Relaxed structures: P3121 GeO2(01-11) on P3121 Te(10-10)

3 cells of GeO2(01-11) on 4 of Te(10-10), with [11-2-3] along [1-21-3]; the film is strained by +3.7% and −2.0% in the plane and −0.1% along its normal. The learned potential PET-MAD placed the film on the substrate, for up to three pairs of terminations. DFT then relaxed up to 6 Å on each side of the interface, with the rest of the substrate held and the rest of the film rigid, and the same atoms of each slab alone.

The interface (54 Ge, 108 O and 72 Te atoms), relaxed in r2SCAN+rVV10:
234
Lattice="4.4666 5.9503 0 -13.3997 5.9503 0 0 0 57.6" pbc="T T F"
Te -10.651 5.838 6.721
Te -6.185 5.838 6.721
Te -1.718 5.838 6.721
Te 2.749 5.838 6.721
Te -3.398 1.902 7.634
Te 1.069 1.902 7.634
Te -7.864 7.852 7.634
Te -3.398 7.852 7.634
Te -6.116 3.876 8.746
Te -1.65 3.876 8.746
Te 2.817 3.876 8.746
Te -6.116 9.826 8.746
Te -12.827 5.936 10.642
Te -8.361 5.936 10.642
Te -3.894 5.936 10.642
Te 0.573 5.936 10.642
Te -1.185 1.983 11.655
Te -10.118 7.934 11.655
Te -5.651 7.934 11.655
Te -1.185 7.934 11.655
Te -8.341 3.967 12.681
Te -3.874 3.967 12.681
Te 0.592 3.967 12.681
Te -8.341 9.917 12.681
Te -10.574 5.95 14.497
Te -6.107 5.95 14.497
Te -1.641 5.95 14.497
Te 2.826 5.95 14.497
Te -3.418 1.983 15.523
Te 1.048 1.983 15.523
Te -7.885 7.934 15.523
Te -3.418 7.934 15.523
Te -6.107 3.967 16.549
Te -1.641 3.967 16.549
Te 2.826 3.967 16.549
Te -6.107 9.917 16.549
Te -12.807 5.95 18.365
Te -8.341 5.95 18.365
Te -3.874 5.95 18.365
Te 0.592 5.95 18.365
Te -1.185 1.983 19.392
Te -10.118 7.934 19.392
Te -5.651 7.934 19.392
Te -1.185 7.934 19.392
Te -8.341 3.967 20.418
Te -3.874 3.967 20.418
Te 0.592 3.967 20.418
Te -8.341 9.917 20.418
Te -10.574 5.95 22.234
Te -6.107 5.95 22.234
Te -1.641 5.95 22.234
Te 2.826 5.95 22.234
Te -3.418 1.983 23.26
Te 1.048 1.983 23.26
Te -7.885 7.934 23.26
Te -3.418 7.934 23.26
Te 2.941 3.946 24.226
Te -6.2 4.009 24.279
Te -1.648 3.962 24.267
Te -6.151 9.924 24.302
Te -8.409 11.421 25.966
Te 0.797 5.578 26.281
Te -10.332 7.344 26.733
Te -3.7 6.033 26.812
Te -1.488 1.336 26.868
Te -1.245 7.329 27.44
Te -4.255 8.613 27.485
Te -7.77 8.139 27.584
Te 1.295 3.062 28.053
Te -7.361 5.902 29.18
O -4.885 8.404 29.335
Te -9.773 10.588 29.301
Te -3.504 2.389 29.441
O -2.287 4.005 29.55
O -12.778 6.14 29.546
O 0.222 5.191 30.632
O -7.03 3.294 30.697
O -10.3 7.221 30.749
Ge -11.601 6.047 30.823
O -3.295 6.511 30.848
Ge -3.922 8.141 30.774
Ge -1.094 4.056 30.861
O -6.391 10.413 30.855
O -0.416 2.452 30.957
Ge 1.906 4.993 31.245
Ge -8.621 6.86 31.201
Ge -5.364 3.029 31.26
O -8.04 8.361 31.921
O -4.997 4.561 32.049
O -5.058 8.3 32.101
Ge -6.542 9.234 32.128
Ge -3.481 5.416 32.201
O 2.335 6.46 32.154
Ge -0.576 1.307 32.27
O -2.051 4.415 32.293
O -12.541 6.266 32.31
O 1.72 3.759 32.512
O -8.707 5.684 32.524
O -1.168 7.746 32.506
O -3.572 6.237 33.727
O -6.604 10.019 33.687
O -0.598 2.192 33.763
Ge 2.521 3.58 34.045
O -3.539 2.714 34.105
Ge -7.893 5.562 34.051
O -6.516 6.659 34.069
Ge -0.43 7.553 34.069
O -9.505 10.623 34.098
O -7.331 3.915 34.175
O 0.106 5.901 34.179
O -10.318 7.882 34.172
Ge -1.958 2.502 34.798
Ge -4.938 6.469 34.787
Ge -7.909 10.424 34.771
O 1.465 3.835 35.43
O -8.957 5.819 35.43
O -1.513 7.802 35.43
Ge 0.028 4.819 35.544
Ge -10.394 6.803 35.544
Ge -2.95 8.786 35.544
O -1.5 3.968 35.6
O -11.922 5.951 35.6
O -4.478 7.935 35.6
O -2.058 1.176 35.927
O -5.035 5.142 35.927
O -8.013 9.109 35.927
O -7.394 3.696 37.062
O 0.051 5.679 37.062
O -10.371 7.663 37.062
Ge -1.251 1.044 37.47
O 0.125 2.14 37.471
Ge -4.229 5.011 37.47
O -2.853 6.107 37.471
Ge -7.206 8.978 37.47
O -5.831 10.074 37.471
O -3.712 3.35 37.556
O 3.732 5.333 37.556
O -6.69 7.316 37.556
Ge -8.715 3.935 38.186
Ge -1.27 5.919 38.186
Ge -11.693 7.902 38.186
O -2.328 1.309 38.832
O -5.305 5.276 38.832
O -8.283 9.243 38.832
Ge -3.765 2.293 38.947
Ge -6.743 6.26 38.947
Ge -9.72 10.227 38.947
O 2.152 3.425 39.002
O -8.27 5.409 39.002
O -0.826 7.392 39.002
O -1.384 4.6 39.329
O -11.806 6.583 39.329
O -4.361 8.566 39.329
O -3.742 3.153 40.465
O 3.702 5.136 40.465
O -6.72 7.12 40.465
O -6.645 3.581 40.874
Ge -0.577 4.468 40.872
O 0.799 5.564 40.874
Ge -10.999 6.451 40.872
O -9.623 7.547 40.874
Ge -3.554 8.435 40.872
O -0.06 2.807 40.959
O -10.482 4.79 40.959
O -3.038 6.774 40.959
Ge -5.063 3.393 41.588
Ge 2.381 5.376 41.588
Ge -8.041 7.36 41.588
O -1.654 4.733 42.235
O -12.076 6.716 42.235
O -4.631 8.7 42.235
Ge -0.113 1.75 42.349
Ge -3.091 5.717 42.349
Ge -6.068 9.684 42.349
O -1.641 0.899 42.405
O -4.618 4.866 42.405
O -7.596 8.833 42.405
O 2.268 4.057 42.732
O -8.154 6.04 42.732
O -0.709 8.024 42.732
O -0.09 2.61 43.867
O -3.068 6.577 43.867
O -6.046 10.544 43.867
Ge -4.369 1.942 44.274
O -2.994 3.038 44.276
Ge -7.347 5.909 44.274
O -5.971 7.005 44.276
Ge -10.325 9.876 44.274
O -8.949 10.972 44.276
O -6.83 4.247 44.361
O 0.614 6.231 44.361
O -9.808 8.214 44.361
Ge -1.413 2.825 44.983
Ge -4.391 6.792 44.983
Ge -7.368 10.759 44.983
O -1.076 4.408 45.629
O -11.498 6.392 45.629
O -4.053 8.375 45.629
Ge -6.992 3.191 45.734
Ge 0.452 5.175 45.734
Ge -9.97 7.158 45.734
O 2.001 4.207 45.761
O -8.421 6.19 45.761
O -0.977 8.174 45.761
O -1.452 1.569 46.168
O -4.43 5.536 46.168
O -7.407 9.503 46.168
O -6.991 4.107 47.208
O 0.453 6.091 47.208
O -9.969 8.074 47.208
O 0.531 2.983 47.629
Ge 2.222 3.302 47.626
O -9.891 4.966 47.629
Ge -8.2 5.286 47.626
O -2.447 6.95 47.629
Ge -0.756 7.269 47.626
Ge -0.643 1.626 47.75
Ge -3.62 5.593 47.75
Ge -6.598 9.56 47.75
O -2.723 4.13 47.934
O -13.145 6.114 47.934
O -5.701 8.097 47.934
O -4.685 2.374 48.814
O 2.759 4.358 48.814
O -7.663 6.341 48.814
O -1.838 1.779 48.972
O -4.816 5.746 48.972
O -7.794 9.713 48.972
Ge -3.038 3.037 49.334
Ge -6.016 7.004 49.334
Ge -8.994 10.97 49.334
O -3.105 3.664 50.863
O -6.083 7.631 50.863
O -9.061 11.598 50.863

The strained slab of P3121 GeO2(01-11) alone (54 Ge and 108 O atoms), relaxed in r2SCAN+rVV10:
162
Lattice="4.4666 5.9503 0 -13.3997 5.9503 0 0 0 35.84" pbc="T T F"
O -2.301 4.455 7.03
O -12.723 6.439 7.03
O -5.279 8.422 7.03
Ge -1.599 4.095 8.454
Ge -12.021 6.079 8.454
Ge -4.577 8.062 8.454
O -0.667 2.632 8.852
O -3.645 6.599 8.852
O -6.622 10.565 8.852
O -0.358 5.378 9.057
O -10.78 7.361 9.057
O -3.336 9.345 9.056
Ge -0.865 1.427 10.041
O -2.673 4.136 9.959
Ge -3.843 5.394 10.041
O -13.095 6.119 9.959
O -5.65 8.102 9.959
Ge -6.821 9.361 10.041
Ge -6.51 3.395 10.109
Ge 0.935 5.379 10.109
Ge -9.487 7.362 10.109
O -5.533 4.803 10.204
O 1.911 6.786 10.204
O -8.511 8.77 10.204
O 1.721 3.9 10.598
O -8.701 5.884 10.597
O -1.257 7.867 10.597
O -0.677 2.198 11.646
O -3.655 6.165 11.646
O -6.633 10.132 11.646
Ge 2.563 3.651 12.091
O -7.346 3.902 12.078
Ge -7.859 5.634 12.091
O 0.099 5.885 12.078
Ge -0.415 7.618 12.091
O -10.323 7.869 12.078
O -3.582 2.774 12.293
O -6.56 6.74 12.293
O -9.538 10.707 12.293
Ge -1.933 2.487 12.782
Ge -4.911 6.454 12.782
Ge -7.889 10.421 12.782
O 1.472 3.829 13.442
O -8.95 5.813 13.442
O -1.506 7.796 13.442
O -1.493 3.962 13.612
Ge 0.035 4.813 13.556
O -11.915 5.945 13.612
Ge -10.387 6.797 13.556
O -4.471 7.929 13.612
Ge -2.943 8.78 13.556
O -2.051 1.169 13.939
O -5.028 5.136 13.939
O -8.006 9.103 13.939
O -7.387 3.69 15.074
O 0.058 5.673 15.074
O -10.364 7.657 15.074
Ge -1.244 1.038 15.482
O 0.132 2.134 15.483
Ge -4.222 5.005 15.482
O -2.846 6.101 15.483
Ge -7.199 8.972 15.482
O -5.824 10.068 15.483
O -3.705 3.344 15.569
O 3.739 5.327 15.569
O -6.683 7.31 15.569
Ge -8.708 3.929 16.198
Ge -1.264 5.913 16.198
Ge -11.686 7.896 16.198
O -2.321 1.303 16.844
O -5.298 5.27 16.844
O -8.276 9.237 16.844
Ge -3.758 2.287 16.959
O 2.159 3.419 17.014
O -8.263 5.403 17.014
Ge -6.736 6.254 16.959
O -0.819 7.386 17.014
Ge -9.713 10.221 16.959
O -1.377 4.594 17.341
O -11.799 6.577 17.341
O -4.354 8.56 17.341
O -3.735 3.147 18.477
O 3.709 5.13 18.477
O -6.713 7.114 18.477
O -6.639 3.575 18.886
Ge -0.57 4.462 18.884
O 0.806 5.558 18.886
Ge -10.992 6.445 18.884
O -9.616 7.541 18.886
Ge -3.548 8.429 18.884
O -0.053 2.801 18.971
O -10.475 4.784 18.971
O -3.031 6.768 18.971
Ge -5.056 3.387 19.6
Ge 2.388 5.37 19.6
Ge -8.034 7.354 19.6
O -1.647 4.727 20.247
O -12.069 6.711 20.247
O -4.624 8.694 20.247
O -1.634 0.893 20.417
Ge -0.106 1.744 20.361
O -4.612 4.86 20.417
Ge -3.084 5.711 20.361
O -7.589 8.827 20.417
Ge -6.062 9.678 20.361
O 2.275 4.051 20.744
O -8.147 6.034 20.744
O -0.703 8.018 20.744
O -0.083 2.604 21.879
O -3.061 6.571 21.879
O -6.039 10.538 21.879
O -2.987 3.032 22.288
Ge -7.34 5.903 22.287
O -5.965 6.999 22.288
Ge 0.104 7.886 22.287
Ge -10.318 9.87 22.287
O -8.942 10.966 22.288
O -6.824 4.242 22.373
O 0.621 6.225 22.373
O -9.801 8.208 22.373
Ge -1.406 2.819 22.995
Ge -4.384 6.786 22.995
Ge -7.361 10.753 22.995
O -1.069 4.402 23.641
O -11.491 6.386 23.641
O -4.046 8.369 23.641
Ge -6.986 3.185 23.746
Ge 0.459 5.169 23.746
Ge -9.963 7.152 23.746
O 2.008 4.201 23.773
O -8.414 6.184 23.773
O -0.97 8.168 23.773
O -1.445 1.563 24.18
O -4.423 5.53 24.18
O -7.4 9.497 24.18
O -6.984 4.101 25.22
O 0.46 6.085 25.22
O -9.962 8.068 25.22
O 0.538 2.977 25.641
Ge 2.229 3.296 25.638
O -9.884 4.96 25.641
Ge -8.193 5.28 25.638
O -2.44 6.944 25.641
Ge -0.749 7.263 25.638
Ge -0.636 1.62 25.762
Ge -3.613 5.587 25.762
Ge -6.591 9.554 25.762
O -2.716 4.124 25.946
O -13.138 6.107 25.946
O -5.694 8.091 25.946
O -4.678 2.368 26.826
O 2.766 4.352 26.826
O -7.656 6.335 26.826
O -1.831 1.773 26.984
O -4.809 5.74 26.984
O -7.787 9.707 26.984
Ge -3.031 3.031 27.346
Ge -6.009 6.998 27.346
Ge -8.987 10.964 27.346
O -3.098 3.658 28.875
O -6.076 7.625 28.875
O -9.054 11.592 28.875
